Relaxed structures from a DFT study of the aqueous cleavage of the Si-C bond of Si(CH3)3-CH3 (a cluster model of a low-k organosilicate) by water; 3 further explicit waters

They can include metastable forms and fragments. Learned potentials proposed many of the starting structures.

The reactants' complex (4 C, 20 H, 4 O and 1 Si atoms, singlet), relaxed in B3LYP-D4 in a continuum of water:
29
pbc="F F F"
C 2.32 -0.638 -2.562
Si 1.209 -0.748 -1.052
C 0.523 -2.49 -0.9
C 2.208 -0.34 0.486
C -0.21 0.467 -1.231
O -3.458 0.39 0.969
O -1.317 -0.655 2.343
O -0.101 1.818 2.277
O -2.23 2.852 0.882
H 1.762 -0.876 -3.483
H 3.165 -1.344 -2.487
H 2.737 0.377 -2.674
H -0.131 -2.581 -0.016
H -0.073 -2.763 -1.788
H 1.334 -3.23 -0.796
H 2.57 0.702 0.459
H 1.599 -0.463 1.397
H 3.086 -1.001 0.575
H -0.78 0.273 -2.156
H -0.906 0.387 -0.382
H 0.156 1.506 -1.271
H -4.266 0.467 1.498
H -3.101 1.311 0.904
H -0.889 -1.315 1.777
H -2.124 -0.374 1.844
H 0.715 1.761 1.758
H -0.442 0.89 2.315
H -1.955 3.059 -0.025
H -1.402 2.558 1.339

The products' complex (4 C, 20 H, 4 O and 1 Si atoms, singlet), relaxed in B3LYP-D4 in a continuum of water:
29
pbc="F F F"
C 1.65 0.496 -1.604
Si -0.116 1.05 -1.363
C -1.325 -0.227 -1.99
C -0.393 2.698 -2.195
C 0.742 -2.632 0.642
O -0.342 -0.803 3.535
O -2.217 -0.19 1.628
O -0.355 1.253 0.288
O 1.55 0.617 2.127
H 1.83 -0.478 -1.124
H 1.883 0.398 -2.678
H 2.353 1.227 -1.172
H -1.196 -0.378 -3.075
H -1.174 -1.197 -1.49
H -2.366 0.093 -1.815
H 0.287 3.465 -1.787
H -1.429 3.047 -2.051
H -0.206 2.622 -3.28
H 0.433 -3.344 1.421
H 0.001 -1.826 0.565
H 1.719 -2.202 0.905
H -0.491 -0.365 4.387
H -1.616 -0.474 2.362
H 2.157 -0.015 1.714
H -2.429 -1.005 1.148
H -1.091 0.743 0.715
H 0.397 -0.299 3.11
H 0.925 0.878 1.402
H 0.819 -3.152 -0.324

An intermediate (4 C, 20 H, 4 O and 1 Si atoms, singlet), relaxed in B3LYP-D4 in a continuum of water:
29
pbc="F F F"
C -1.355 0.505 -1.597
Si -1.156 -1.176 -0.89
C -0.074 -2.344 -1.796
C -2.546 -1.822 0.113
C 0.314 -0.981 1.197
O 2.236 0.73 -1.369
O 2.697 1.693 2.458
O -1.144 2.295 1.575
O 1.198 2.331 0.417
H -1.787 1.206 -0.869
H -0.409 0.902 -1.99
H -2.065 0.398 -2.439
H 0.902 -1.886 -2.017
H -0.573 -2.564 -2.758
H 0.067 -3.288 -1.249
H -2.886 -1.077 0.849
H -2.291 -2.764 0.619
H -3.38 -2.013 -0.587
H -0.334 -0.698 2.033
H 0.224 -2.051 0.973
H 1.372 -0.757 1.395
H 3.195 0.807 -1.261
H 0.102 -0.273 0.356
H 3.534 1.379 2.087
H 2.134 1.952 1.651
H -0.23 2.322 1.128
H -0.98 2.563 2.491
H 1.844 1.367 -0.68
H 1.39 3.244 0.159
